Relaxed point defects in Sr3BSbN2 (Pm-3m)

Each is one defect in a periodic cell, named by the atoms that it adds and removes. Nearby atoms may have rearranged, and its site needn't be the most stable one. Unless it was free, the lattice is the bulk crystal's, which may come from another functional.

One interstitial Sb atom (B9N18Sb10Sr27, charge +2, atomic moments summing to 0.4 μB), relaxed in r2SCAN+rVV10:
64
Lattice="7.7978 0 -7.7978 0 7.7978 -7.7978 7.7978 7.7978 7.7978" pbc="T T T"
N 7.761 7.826 -13.064
B 7.76 7.826 -11.709
N 7.752 7.822 -10.352
Sr 9.6 5.902 -9.798
Sr 5.822 5.885 -9.712
Sr 5.869 9.669 -9.697
Sr 9.715 9.659 -9.63
Sr 13.682 13.634 -9.591
N 7.723 2.534 -7.818
B 7.714 3.891 -7.842
N 7.707 5.249 -7.849
N 2.49 7.78 -7.819
B 3.845 7.79 -7.822
N 5.203 7.802 -7.81
Sr 7.718 7.806 -7.826
N 10.286 7.806 -7.818
B 11.643 7.793 -7.815
N 7.742 10.33 -7.784
Sb 11.64 11.678 -7.619
Sr 9.603 5.909 -6.152
Sr 5.861 1.881 -5.933
Sr 1.837 5.875 -5.917
Sr 5.833 5.93 -5.947
Sr 5.815 9.708 -5.905
Sr 9.575 9.671 -5.885
Sr 13.646 13.719 -5.846
N 7.737 7.786 -5.259
Sb 3.86 0.043 -3.889
Sb 8.1 3.931 -3.901
Sb 11.279 4.29 -3.903
Sb 11.604 7.425 -3.901
Sb 3.855 7.796 -3.913
B 7.748 7.786 -3.899
Sb 7.733 11.684 -3.881
Sb 15.492 11.675 -3.908
N 7.749 7.796 -2.54
Sr 1.821 1.884 -1.948
Sr 5.862 5.96 -1.919
Sr 5.821 9.714 -1.891
Sr 13.651 9.669 -1.862
Sr 9.663 13.706 -1.876
Sr 9.605 9.695 -1.845
Sr 9.621 5.932 -1.642
Sb 3.854 3.901 -0.173
B 7.74 3.889 0.017
N 7.728 5.246 0.02
N 5.202 7.789 -0.014
Sr 7.729 7.816 0.027
N 10.286 7.825 0.049
B 11.644 7.819 0.044
N 13.001 7.81 0.021
Sr 15.545 7.785 0.001
N 7.734 10.33 0.016
B 7.747 11.689 0.028
Sb 11.649 11.682 -0.004
N 7.757 13.044 0.025
Sr 1.905 1.852 1.799
Sr 5.877 5.825 1.825
Sr 5.865 9.661 1.897
Sr 9.654 9.707 1.912
Sr 9.641 5.942 1.997
N 7.713 7.783 2.555
B 7.709 7.776 3.912
N 7.709 7.777 5.267

One interstitial Sb atom (B9N18Sb10Sr27, charge -2, atomic moments summing to 0.4 μB), relaxed in r2SCAN+rVV10:
64
Lattice="7.7978 0 -7.7978 0 7.7978 -7.7978 7.7978 7.7978 7.7978" pbc="T T T"
N 7.859 7.792 -13.054
B 7.861 7.796 -11.7
N 7.863 7.8 -10.345
Sr 5.977 5.885 -9.719
Sr 5.878 9.723 -9.725
Sr 9.746 9.709 -9.704
N 7.858 2.541 -7.801
B 7.861 3.897 -7.8
N 7.864 5.254 -7.8
Sr 0.084 7.806 -7.783
N 2.607 7.794 -7.797
B 3.962 7.796 -7.8
N 5.316 7.797 -7.803
Sr 7.839 7.787 -7.818
N 10.399 7.811 -7.79
N 7.856 10.342 -7.799
B 7.85 11.698 -7.803
Sb 11.76 11.696 -7.798
Sr 5.886 1.917 -5.876
Sr 2.047 5.868 -5.874
Sr 5.874 5.876 -5.885
Sr 9.735 5.906 -5.901
Sr 1.949 9.708 -5.882
Sr 5.956 9.708 -5.897
Sr 9.75 9.691 -5.91
Sr 13.773 13.681 -5.894
N 7.858 7.804 -5.257
Sb 3.961 3.899 -3.903
Sb 7.911 3.913 -3.896
B 7.85 7.798 -3.901
Sb 11.759 7.797 -3.9
Sb 3.967 8.009 -3.886
Sb 7.86 11.696 -3.899
Sb 11.755 15.381 -3.918
N 7.854 7.795 -2.544
Sr 2.049 1.918 -1.917
Sr 2.038 5.879 -1.925
Sr 5.876 5.874 -1.913
Sr 9.747 5.901 -1.903
Sr 5.963 9.703 -1.895
Sr 9.769 9.697 -1.915
Sr 13.785 9.684 -1.901
Sr 5.972 13.701 -1.891
Sr 9.766 13.686 -1.904
Sb 11.771 11.681 -0.218
N 7.854 5.257 -0.009
B 3.958 7.811 0.01
N 5.315 7.81 0.01
Sr 7.861 7.797 -0.001
N 10.407 7.785 -0.012
B 11.764 7.783 -0.012
N 13.121 7.782 -0.011
N 7.868 10.336 0.006
B 7.872 11.693 0.003
N 7.866 13.049 -0.002
Sb 3.948 3.911 0.216
Sr 5.952 5.896 1.912
Sr 9.757 5.89 1.892
Sr 5.976 9.692 1.9
Sr 9.847 9.719 1.911
N 7.867 7.799 2.541
B 7.871 7.795 3.898
Sb 7.814 11.679 3.892
N 7.864 7.789 5.253

One interstitial Sr atom (B9N18Sb9Sr28, charge +2), relaxed in r2SCAN+rVV10:
64
Lattice="7.7978 0 -7.7978 0 7.7978 -7.7978 7.7978 7.7978 7.7978" pbc="T T T"
N 7.779 7.778 -13.063
B 7.779 7.779 -11.707
N 7.776 7.777 -10.349
Sr 5.884 5.888 -9.721
Sr 9.682 5.886 -9.719
Sr 5.884 9.682 -9.719
Sr 9.607 9.607 -9.633
Sb 11.698 11.7 -7.985
N 7.778 2.538 -7.822
B 7.78 3.894 -7.822
N 7.78 5.252 -7.824
N 2.537 7.78 -7.823
B 3.893 7.779 -7.823
N 5.251 7.778 -7.826
Sr 7.765 7.766 -7.835
N 10.338 7.799 -7.8
N 7.798 10.34 -7.801
Sr 9.607 5.977 -5.991
Sr 1.808 9.603 -5.988
Sr 5.974 9.603 -5.994
Sr 5.887 1.892 -5.909
Sr 1.892 5.894 -5.91
Sr 5.882 5.884 -5.92
Sr 9.69 9.69 -5.911
Sr 13.7 13.705 -5.887
N 7.8 7.799 -5.262
Sb 7.971 3.898 -3.901
Sb 11.701 7.631 -3.906
B 7.798 7.798 -3.904
Sb 3.896 7.967 -3.903
Sb 7.629 11.702 -3.908
N 7.795 7.796 -2.545
Sr 1.897 1.896 -1.92
Sr 5.904 5.907 -1.898
Sr 9.715 9.716 -1.892
Sr 13.703 9.709 -1.901
Sr 9.712 13.706 -1.904
Sr 9.626 5.992 -1.817
Sr 5.988 9.622 -1.817
Sr 0.001 0.003 -0.005
B 7.798 3.901 -0.005
N 7.799 5.261 -0.006
B 3.9 7.799 -0.005
N 5.259 7.798 -0.007
Sr 7.831 7.833 0.026
N 10.344 7.82 0.015
B 11.703 7.819 0.013
N 13.059 7.819 0.013
N 7.816 10.346 0.015
B 7.816 11.705 0.012
Sb 11.697 11.698 -0.008
N 7.818 13.061 0.011
Sb 3.901 3.9 0.176
Sr 5.985 5.99 1.828
Sr 9.715 5.917 1.912
Sr 5.912 9.715 1.911
Sr 9.715 9.713 1.91
N 7.82 7.822 2.541
Sr 3.9 3.901 3.892
B 7.818 7.82 3.899
Sb 11.697 7.8 3.892
Sb 7.799 11.697 3.891
N 7.817 7.821 5.255
Sr 5.984 5.991 5.976

One interstitial B atom (B10N18Sb9Sr27, charge +1), loosely relaxed in r2SCAN+rVV10:
64
Lattice="7.7978 0 -7.7978 0 7.7978 -7.7978 7.7978 7.7978 7.7978" pbc="T T T"
N 7.8 7.8 -13.094
B 7.794 7.796 -11.738
N 7.787 7.789 -10.383
Sr 9.637 9.638 -9.828
B 11.717 11.709 -9.75
Sr 5.897 5.897 -9.719
Sr 9.696 5.882 -9.734
Sr 5.884 9.699 -9.733
N 7.797 2.543 -7.833
B 7.802 3.901 -7.835
N 7.807 5.258 -7.838
N 2.542 7.798 -7.833
B 3.899 7.802 -7.835
N 5.257 7.807 -7.839
Sr 7.797 7.799 -7.843
N 10.34 7.837 -7.831
N 7.834 10.341 -7.83
Sb 11.682 11.682 -7.675
Sr 9.698 5.868 -5.951
Sr 5.867 9.699 -5.95
Sr 5.9 1.916 -5.944
Sr 1.916 5.9 -5.943
Sr 5.891 5.891 -5.936
Sr 9.618 9.623 -5.867
Sr 13.767 13.77 -5.856
N 7.791 7.792 -5.305
B 7.786 7.788 -3.95
Sb 7.758 3.897 -3.942
Sb 3.894 7.761 -3.945
Sb 11.701 7.85 -3.941
Sb 7.851 11.701 -3.937
N 7.792 7.794 -2.595
Sr 9.639 5.962 -2.028
Sr 5.959 9.641 -2.027
Sr 1.906 1.907 -1.941
Sr 5.879 5.88 -1.931
Sr 9.724 9.724 -1.917
Sr 13.695 9.721 -1.911
Sr 9.718 13.696 -1.909
Sb 3.897 3.898 -0.043
B 7.825 3.9 -0.033
N 7.835 5.258 -0.033
B 3.899 7.826 -0.034
N 5.257 7.833 -0.034
Sr 7.795 7.797 -0.047
N 10.339 7.764 -0.034
B 11.696 7.769 -0.036
N 13.053 7.754 -0.038
N 7.761 10.341 -0.034
B 7.767 11.699 -0.034
Sb 11.693 11.694 -0.03
N 7.753 13.055 -0.034
Sr 9.712 9.714 1.847
Sr 1.907 1.906 1.86
Sr 5.874 5.876 1.853
Sr 9.627 5.98 1.932
Sr 5.978 9.627 1.931
N 7.807 7.809 2.506
B 7.813 7.815 3.864
Sb 11.698 7.797 3.862
Sb 7.796 11.697 3.857
N 7.812 7.814 5.217
Sr 5.969 5.968 5.766
Sr 7.802 7.802 7.757

N in place of one Sr atom (B9N19Sb9Sr26, charge +1), loosely relaxed in r2SCAN+rVV10:
63
Lattice="7.7978 0 -7.7978 0 7.7978 -7.7978 7.7978 7.7978 7.7978" pbc="T T T"
N 7.913 8.106 -12.777
Sb 7.822 4.061 -11.793
B 7.908 7.816 -11.395
N 7.853 7.779 -10.101
Sr 5.915 5.894 -9.668
Sr 9.719 5.854 -9.642
Sr 9.826 9.614 -9.585
Sr 5.899 9.67 -9.573
N 7.58 2.657 -8.166
B 7.7 3.968 -7.953
N 2.592 7.681 -7.975
B 3.927 7.744 -7.866
N 7.786 5.315 -7.792
N 5.285 7.78 -7.765
N 7.834 10.333 -7.788
B 7.839 11.687 -7.799
Sb 11.712 11.686 -7.803
N 10.375 7.768 -7.74
Sr 7.969 0.296 -7.624
Sr 7.816 7.813 -7.633
Sr 5.59 2.035 -6.242
Sr 9.74 5.695 -5.987
Sr 2.02 5.923 -6.044
Sr 13.675 13.652 -6.035
Sr 5.905 5.868 -5.932
Sr 5.61 9.665 -5.9
Sr 9.664 9.65 -5.84
N 7.928 1.574 -5.374
N 7.793 7.611 -5.174
Sb 7.915 3.358 -4.147
Sb 4.03 0.07 -3.976
Sb 3.855 7.677 -3.866
Sb 11.694 7.72 -3.934
Sb 7.776 11.664 -3.931
B 7.806 7.677 -3.83
N 7.815 7.701 -2.478
Sr 13.724 9.688 -2.091
Sr 9.648 13.762 -1.958
Sr 1.927 1.974 -1.862
Sr 5.953 9.698 -1.898
Sr 9.697 9.686 -1.917
Sr 5.876 5.925 -1.818
Sr 9.783 5.918 -1.84
Sb 3.946 3.909 -0.082
Sb 11.613 11.749 -0.15
N 7.853 5.249 -0.048
B 3.932 7.77 0.041
N 5.291 7.791 0.008
Sr 7.834 7.807 0.023
N 10.383 7.781 -0.022
B 11.741 7.79 -0.041
N 13.1 7.815 -0.035
N 7.809 10.392 -0.009
B 7.82 11.758 -0.005
N 7.818 13.12 0.003
Sr 5.925 5.873 1.906
Sr 9.719 5.898 1.893
Sr 5.887 9.692 1.862
Sr 9.641 9.758 1.911
N 7.854 7.829 2.552
B 7.849 7.839 3.912
N 7.848 7.856 5.265
Sr 6.014 5.975 5.913

N in place of one Sr atom (B9N19Sb9Sr26, charge -1, atomic moments summing to 1.3 μB), loosely relaxed in r2SCAN+rVV10:
63
Lattice="7.7978 0 -7.7978 0 7.7978 -7.7978 7.7978 7.7978 7.7978" pbc="T T T"
N 7.811 7.683 -12.961
B 7.804 7.748 -11.622
N 7.804 7.813 -10.269
Sr 5.889 5.908 -9.719
Sr 9.704 5.932 -9.73
Sr 5.878 9.675 -9.726
Sr 9.699 9.706 -9.724
N 7.651 2.875 -7.891
N 7.838 1.624 -7.777
Sb 3.99 3.826 -7.789
B 7.857 4.199 -7.795
N 7.825 5.51 -7.79
N 2.646 7.685 -7.789
B 3.986 7.747 -7.796
N 5.34 7.81 -7.798
N 10.344 7.825 -7.795
Sr 7.824 7.923 -7.782
N 7.776 10.373 -7.817
Sb 11.704 11.674 -7.8
Sr 5.956 1.591 -5.963
Sr 1.778 5.938 -6.023
Sr 13.846 13.734 -6.023
Sr 5.875 5.919 -5.9
Sr 9.706 5.94 -5.893
Sr 1.85 9.39 -5.948
Sr 5.88 9.697 -5.903
Sr 9.708 9.703 -5.893
N 7.807 7.822 -5.256
Sb 7.795 3.845 -4.006
Sb 3.909 7.774 -3.901
B 7.797 7.797 -3.904
Sb 11.7 7.762 -3.899
Sb 7.8 11.673 -3.895
Sb 11.699 15.524 -3.897
Sb 0.018 3.826 -3.808
N 7.789 7.763 -2.551
Sr 1.845 1.595 -1.856
Sr 5.901 5.88 -1.903
Sr 9.708 5.89 -1.899
Sr 5.92 9.682 -1.88
Sr 9.712 9.677 -1.879
Sr 13.755 9.389 -1.847
Sr 9.573 13.74 -1.754
Sr 6.056 13.749 -1.747
Sb 3.784 3.841 -0.008
B 7.776 3.922 -0.022
N 7.763 5.269 -0.037
B 11.621 7.718 -0.001
N 12.962 7.689 0.006
B 3.899 7.798 -0.005
N 5.252 7.762 -0.013
Sr 7.775 7.765 -0.022
N 10.264 7.752 -0.01
N 7.81 10.243 0.011
B 7.815 11.597 0.015
N 7.826 12.939 0.025
Sr 5.899 5.889 1.913
Sr 9.703 5.887 1.902
Sr 5.927 9.672 1.909
Sr 9.704 9.655 1.905
N 7.79 7.753 2.469
B 7.8 7.719 3.824
N 7.807 7.691 5.166

N in place of one Sr atom (B9N19Sb9Sr26, charge -3), loosely relaxed in r2SCAN+rVV10:
63
Lattice="7.7978 0 -7.7978 0 7.7978 -7.7978 7.7978 7.7978 7.7978" pbc="T T T"
N 7.925 7.79 -12.923
Sb 3.944 7.78 -11.721
B 7.874 7.796 -11.59
N 7.827 7.806 -10.234
Sr 5.918 5.866 -9.725
Sr 9.688 5.891 -9.699
Sr 5.897 9.66 -9.732
Sr 9.696 9.692 -9.704
N 7.929 2.677 -7.799
Sb 3.946 3.874 -7.808
B 7.878 4.01 -7.794
N 7.83 5.366 -7.786
N 2.629 7.791 -7.804
B 3.97 7.792 -7.804
N 5.327 7.8 -7.796
Sr 7.806 7.823 -7.772
N 10.312 7.812 -7.777
B 11.663 7.802 -7.787
N 7.805 10.332 -7.787
B 7.78 11.685 -7.796
Sb 11.719 11.707 -7.792
Sr 6.117 1.733 -6.067
Sr 1.799 6.011 -6.051
Sr 1.786 9.539 -6.054
Sr 13.927 13.864 -6.061
Sr 5.896 5.857 -5.936
Sr 9.693 5.891 -5.901
Sr 5.892 9.679 -5.911
Sr 9.704 9.696 -5.895
N 7.808 7.803 -5.255
Sb 0.067 3.891 -3.904
Sb 7.825 3.89 -3.902
Sb 3.918 7.795 -3.901
B 7.782 7.792 -3.902
Sb 11.717 7.804 -3.881
Sb 7.823 11.691 -3.895
N 7.757 7.779 -2.553
Sr 5.897 5.885 -1.901
Sr 9.711 5.922 -1.866
Sr 5.912 9.735 -1.883
Sr 1.798 1.75 -1.78
Sr 9.717 9.679 -1.85
Sr 9.606 13.82 -1.762
Sr 13.929 9.54 -1.727
Sr 6.127 13.868 -1.72
Sb 3.92 3.896 0.01
N 7.758 5.236 -0.01
N 5.212 7.787 -0.005
Sr 7.693 7.76 -0.022
N 10.066 7.767 -0.011
B 11.429 7.764 -0.003
N 12.718 7.802 -0.02
N 14.088 7.803 0.008
N 7.768 10.229 -0.007
B 7.842 11.582 -0.005
N 7.912 12.915 -0.007
Sr 9.712 5.929 1.892
Sr 5.933 9.731 1.939
Sr 9.721 9.668 1.878
Sr 5.906 5.904 1.954
N 7.767 7.78 2.447
B 7.844 7.785 3.799
N 7.918 7.785 5.132

N in place of one Sr atom (B9N19Sb9Sr26, charge -5), loosely relaxed in r2SCAN+rVV10:
63
Lattice="7.7978 0 -7.7978 0 7.7978 -7.7978 7.7978 7.7978 7.7978" pbc="T T T"
N 7.809 7.803 -12.734
B 7.819 7.817 -11.423
N 7.835 7.835 -10.084
Sr 5.907 5.906 -9.702
Sr 9.645 5.851 -9.743
Sr 5.858 9.649 -9.739
Sr 9.692 9.697 -9.719
N 7.804 2.867 -7.794
B 7.82 4.178 -7.783
N 7.839 5.517 -7.768
N 0.008 7.801 -7.788
N 2.868 7.805 -7.792
B 4.178 7.818 -7.782
N 5.518 7.835 -7.765
N 10.358 7.836 -7.764
N 7.836 10.357 -7.763
Sb 11.713 11.711 -7.783
Sr 7.902 7.903 -7.696
Sr 6.304 1.471 -6.325
Sr 1.479 6.298 -6.322
Sr 13.904 13.894 -6.082
Sr 5.855 5.849 -5.961
Sr 9.691 5.895 -5.905
Sr 5.896 9.691 -5.906
Sr 9.72 9.721 -5.878
N 7.837 7.835 -5.242
Sb 7.813 3.893 -3.907
Sb 3.895 7.806 -3.906
B 7.799 7.796 -3.901
Sb 11.709 7.819 -3.886
Sb 7.82 11.71 -3.888
Sb 15.558 11.693 -3.908
Sb 11.696 15.56 -3.909
N 7.764 7.762 -2.56
Sr 5.885 5.875 -1.919
Sr 9.756 5.911 -1.894
Sr 5.914 9.748 -1.892
Sr 9.709 9.705 -1.862
Sr 13.885 9.532 -1.695
Sr 9.536 13.887 -1.692
Sr 1.47 1.469 -1.498
Sr 7.696 7.692 -0.107
Sb 11.695 11.695 -0.064
Sb 3.895 3.894 0.019
B 7.801 3.9 -0.002
N 7.77 5.242 -0.036
B 3.901 7.798 -0.003
N 5.242 7.763 -0.036
N 10.078 7.762 -0.036
B 11.417 7.785 -0.016
N 12.727 7.798 -0.007
N 7.76 10.077 -0.037
B 7.785 11.417 -0.015
N 7.804 12.727 -0.003
Sr 1.673 1.673 1.664
Sr 9.706 5.94 1.906
Sr 5.945 9.709 1.908
Sr 9.71 9.711 1.909
Sr 5.912 5.902 1.969
N 7.766 7.765 2.28
B 7.788 7.787 3.619
N 7.799 7.799 4.93
Sr 6.349 6.35 6.341

N in place of one Sr atom (B9N19Sb9Sr26, charge +2, atomic moments summing to 0.4 μB), relaxed in r2SCAN+rVV10:
63
Lattice="7.7978 0 -7.7978 0 7.7978 -7.7978 7.7978 7.7978 7.7978" pbc="T T T"
N 7.875 8.112 -12.783
Sb 7.822 4.055 -11.801
B 7.862 7.822 -11.404
N 7.832 7.782 -10.109
Sr 5.893 5.878 -9.672
Sr 9.675 5.861 -9.662
Sr 5.899 9.643 -9.585
Sr 9.823 9.618 -9.589
N 7.621 2.665 -8.181
B 7.723 3.976 -7.956
N 2.599 7.715 -7.98
B 3.934 7.766 -7.864
N 7.796 5.323 -7.792
N 5.292 7.793 -7.763
N 7.813 10.324 -7.779
B 7.817 11.677 -7.796
Sb 11.714 11.68 -7.797
N 10.37 7.75 -7.748
Sr 7.984 0.303 -7.62
Sr 7.822 7.808 -7.649
Sr 5.599 2.026 -6.22
Sr 2.019 5.927 -6.04
Sr 13.677 13.658 -6.035
Sr 9.711 5.766 -5.939
Sr 5.902 5.857 -5.945
Sr 5.74 9.644 -5.852
Sr 9.688 9.669 -5.85
N 7.942 1.583 -5.38
N 7.778 7.644 -5.189
Sb 7.927 3.365 -4.153
Sb 4.033 0.072 -3.979
Sb 3.874 7.666 -3.862
Sb 11.688 7.729 -3.931
Sb 7.788 11.665 -3.923
B 7.793 7.68 -3.843
N 7.797 7.675 -2.49
Sr 13.717 9.692 -2.071
Sr 1.895 1.944 -1.938
Sr 5.954 9.722 -1.884
Sr 9.71 9.694 -1.912
Sr 9.658 13.756 -1.95
Sr 5.907 5.93 -1.837
Sr 9.789 5.912 -1.838
Sb 11.617 11.745 -0.152
N 7.81 5.238 -0.051
Sb 3.929 3.885 -0.034
B 3.926 7.747 0.032
N 5.285 7.744 -0.004
Sr 7.828 7.8 0.02
N 10.38 7.775 -0.022
B 11.739 7.79 -0.041
N 13.098 7.82 -0.035
N 7.801 10.386 -0.012
B 7.818 11.753 -0.006
N 7.823 13.115 0.003
Sr 9.724 5.902 1.907
Sr 5.893 9.695 1.877
Sr 9.641 9.761 1.879
Sr 5.957 5.897 1.971
N 7.846 7.819 2.548
B 7.846 7.834 3.908
N 7.85 7.857 5.261
Sr 6.006 5.975 5.929

N in place of one Sr atom (B9N19Sb9Sr26, charge -2, atomic moments summing to 0.6 μB), loosely relaxed in r2SCAN+rVV10:
63
Lattice="7.7978 0 -7.7978 0 7.7978 -7.7978 7.7978 7.7978 7.7978" pbc="T T T"
N 7.911 7.773 -12.943
B 7.871 7.79 -11.605
N 7.829 7.806 -10.25
Sr 5.918 5.88 -9.706
Sr 9.694 5.889 -9.704
Sr 5.907 9.668 -9.729
Sr 9.7 9.698 -9.702
N 7.914 2.654 -7.816
B 7.875 3.991 -7.801
N 7.833 5.348 -7.787
N 2.637 7.778 -7.815
B 3.978 7.783 -7.811
N 5.333 7.789 -7.805
Sr 7.816 7.818 -7.775
N 10.314 7.82 -7.77
B 11.663 7.809 -7.781
N 7.808 10.334 -7.787
B 7.782 11.688 -7.795
Sb 11.724 11.748 -7.768
Sr 1.846 6.013 -6.052
Sr 1.795 9.532 -6.059
Sr 6.122 1.769 -6.028
Sr 13.994 13.778 -5.974
Sr 5.907 5.863 -5.928
Sr 9.696 5.891 -5.894
Sr 5.884 9.68 -5.911
Sr 9.699 9.696 -5.897
N 7.812 7.802 -5.253
Sb 11.754 15.557 -3.959
Sb 0.077 3.896 -3.901
Sb 7.823 3.887 -3.904
Sb 3.914 7.793 -3.907
B 7.782 7.794 -3.9
Sb 7.792 11.69 -3.894
Sb 11.724 7.824 -3.839
N 7.759 7.785 -2.549
Sr 5.89 5.883 -1.906
Sr 9.691 5.913 -1.878
Sr 5.891 9.725 -1.886
Sr 9.669 9.703 -1.879
Sr 1.851 1.744 -1.778
Sr 13.999 9.616 -1.811
Sr 6.123 13.835 -1.75
Sr 9.606 13.824 -1.762
Sb 3.915 3.887 0.007
N 7.762 5.241 -0.006
N 5.213 7.799 0.006
Sr 7.684 7.767 -0.02
N 10.079 7.778 -0.006
B 11.416 7.788 0.006
N 12.722 7.773 -0.025
N 14.035 7.805 0.01
N 7.765 10.243 -0.008
B 7.834 11.597 0
Sb 11.755 11.63 -0.031
N 7.902 12.933 0.007
Sr 5.89 5.904 1.94
Sr 9.668 5.905 1.915
Sr 5.913 9.716 1.924
Sr 9.699 9.679 1.888
N 7.767 7.781 2.46
B 7.838 7.791 3.813
N 7.907 7.8 5.149

N in place of one Sr atom (B9N19Sb9Sr26, charge -4, atomic moments summing to 0.7 μB), loosely relaxed in r2SCAN+rVV10:
63
Lattice="7.7978 0 -7.7978 0 7.7978 -7.7978 7.7978 7.7978 7.7978" pbc="T T T"
N 7.789 7.785 -15.147
N 7.8 7.797 -12.747
B 7.817 7.815 -11.436
N 7.833 7.832 -10.093
Sr 5.92 5.919 -9.717
Sr 9.668 5.904 -9.719
Sr 5.906 9.668 -9.717
Sr 9.685 9.686 -9.735
N 7.817 2.81 -7.946
N 2.81 7.817 -7.947
B 7.82 4.126 -7.849
N 7.83 5.469 -7.762
B 4.127 7.818 -7.849
N 5.469 7.826 -7.761
N 10.357 7.829 -7.76
B 11.701 7.799 -7.782
N 7.828 10.353 -7.76
B 7.8 11.697 -7.781
Sb 11.717 11.711 -7.8
Sr 7.877 7.878 -7.692
Sr 6.166 1.62 -6.216
Sr 1.624 6.159 -6.215
Sr 13.976 13.971 -6.178
Sr 5.864 5.86 -5.944
Sr 9.673 5.853 -5.897
Sr 5.852 9.673 -5.897
Sr 9.72 9.72 -5.878
N 7.827 7.825 -5.209
Sb 3.929 0.015 -3.938
Sb 0.017 3.925 -3.937
Sb 7.792 3.886 -3.921
Sb 3.887 7.791 -3.923
B 7.793 7.791 -3.865
Sb 11.704 7.795 -3.896
Sb 7.796 11.699 -3.898
N 7.764 7.763 -2.517
Sr 5.883 5.879 -1.911
Sr 9.696 5.903 -1.883
Sr 5.905 9.691 -1.883
Sr 9.691 9.69 -1.86
Sr 1.725 1.724 -1.754
Sr 13.895 9.541 -1.713
Sr 6.132 13.926 -1.671
Sr 9.545 13.894 -1.716
B 11.455 7.787 -0.063
N 12.771 7.811 -0.139
B 7.789 11.454 -0.062
Sb 11.701 11.699 -0.063
N 7.816 12.769 -0.138
Sb 3.899 3.899 -0.013
N 7.775 5.245 -0.01
Sr 7.709 7.707 -0.003
N 5.249 7.77 -0.011
N 10.111 7.762 -0.006
N 7.761 10.109 -0.005
Sr 1.605 1.606 1.558
Sr 9.727 5.934 1.932
Sr 5.938 9.728 1.933
Sr 9.717 9.715 1.889
Sr 5.905 5.9 1.95
N 7.77 7.768 2.456
B 7.794 7.791 3.805
N 7.809 7.807 5.14

N in place of one B atom (B8N19Sb9Sr27, charge +2), loosely relaxed in r2SCAN+rVV10:
63
Lattice="7.7978 0 -7.7978 0 7.7978 -7.7978 7.7978 7.7978 7.7978" pbc="T T T"
N 7.816 7.804 -13.057
B 7.797 7.797 -11.697
Sb 3.904 7.799 -11.603
N 7.778 7.79 -10.337
Sr 5.984 5.787 -9.806
Sr 9.738 5.906 -9.684
Sr 9.738 9.704 -9.677
N 7.813 2.538 -7.792
B 7.797 3.898 -7.799
Sb 3.902 3.985 -7.794
N 7.781 5.259 -7.806
N 2.722 7.803 -7.795
N 3.9 7.798 -7.798
N 5.077 7.792 -7.801
Sr 7.822 7.799 -7.797
N 10.325 7.787 -7.81
B 11.686 7.793 -7.804
N 7.765 10.321 -7.801
B 7.78 11.684 -7.8
Sb 11.698 11.697 -7.799
Sr 5.859 1.889 -5.915
Sr 9.734 5.911 -5.898
Sr 9.717 9.708 -5.894
Sr 13.653 13.688 -5.92
Sr 9.611 2.007 -5.794
Sr 1.805 5.79 -5.802
Sr 5.99 5.793 -5.787
Sr 5.977 9.797 -5.802
N 7.772 7.793 -5.273
Sb 3.892 7.794 -3.995
Sb 7.819 3.921 -3.882
B 7.782 7.795 -3.911
Sb 11.698 7.796 -3.898
Sb 7.801 11.696 -3.899
N 7.784 7.797 -2.555
Sr 1.808 2.006 -2.01
Sr 5.991 2.009 -1.997
Sr 9.617 13.591 -2.001
Sr 5.882 5.916 -1.878
Sr 9.703 5.902 -1.89
Sr 13.675 5.884 -1.908
Sr 5.904 9.705 -1.882
Sr 9.696 9.683 -1.907
Sr 13.657 9.681 -1.903
Sb 3.895 3.81 -0.004
N 7.788 5.243 0
N 5.243 7.787 -0.013
Sr 7.797 7.796 -0.002
N 10.352 7.807 0.012
B 11.708 7.8 0.004
N 13.069 7.806 0.01
Sr 15.573 7.795 -0.002
N 7.81 10.351 -0.002
B 7.816 11.707 -0.001
N 7.83 13.071 0.001
Sr 5.9 5.911 1.903
Sr 9.692 5.887 1.879
Sr 5.895 9.69 1.888
Sr 9.714 9.679 1.878
N 7.813 7.796 2.552
B 7.814 7.798 3.908
Sb 7.773 11.665 3.87
N 7.824 7.799 5.271

N in place of one B atom (B8N19Sb9Sr27, charge +1, atomic moments summing to 0.2 μB), loosely relaxed in r2SCAN+rVV10:
63
Lattice="7.7978 0 -7.7978 0 7.7978 -7.7978 7.7978 7.7978 7.7978" pbc="T T T"
N 7.819 7.801 -13.056
B 7.797 7.796 -11.697
Sb 3.905 7.767 -11.603
N 7.776 7.791 -10.338
Sr 5.973 5.783 -9.811
Sr 9.755 5.892 -9.702
Sr 9.74 9.702 -9.688
N 7.816 2.539 -7.793
B 7.797 3.899 -7.799
Sb 3.901 3.98 -7.83
N 7.779 5.258 -7.806
N 2.72 7.8 -7.795
N 3.899 7.797 -7.797
N 5.079 7.795 -7.799
Sr 7.812 7.793 -7.805
N 10.321 7.786 -7.813
B 11.682 7.792 -7.807
N 7.761 10.322 -7.804
Sb 11.695 11.693 -7.8
Sr 5.844 1.902 -5.897
Sr 9.732 5.908 -5.899
Sr 9.716 9.701 -5.899
Sr 13.655 13.691 -5.91
Sr 9.62 2.012 -5.789
Sr 1.835 5.763 -5.774
Sr 5.955 5.765 -5.76
Sr 5.969 9.802 -5.797
N 7.768 7.793 -5.273
Sb 3.893 7.827 -3.994
Sb 7.856 3.928 -3.875
B 7.78 7.794 -3.912
Sb 11.696 7.796 -3.901
Sb 7.796 11.691 -3.904
Sb 15.533 11.666 -3.928
N 7.784 7.797 -2.556
Sr 1.842 2.028 -2.037
Sr 5.961 2.034 -2.028
Sr 9.627 13.592 -2
Sr 5.866 5.905 -1.891
Sr 9.697 5.901 -1.896
Sr 13.679 5.894 -1.901
Sr 5.9 9.698 -1.891
Sr 9.703 9.691 -1.903
Sr 13.663 9.683 -1.9
Sb 3.897 3.818 0.03
B 7.779 3.887 -0.004
N 7.788 5.243 -0.001
N 5.24 7.787 -0.014
Sr 7.797 7.796 -0.002
N 10.355 7.807 0.013
B 11.71 7.802 0.007
N 13.071 7.807 0.013
Sr 15.582 7.801 0.006
N 7.809 10.349 0
B 7.818 11.705 0.002
N 7.834 13.068 0.004
Sr 5.892 5.902 1.901
Sr 9.698 5.896 1.89
Sr 5.898 9.693 1.893
Sr 9.731 9.69 1.89
N 7.814 7.797 2.552
B 7.817 7.799 3.908
N 7.828 7.8 5.269
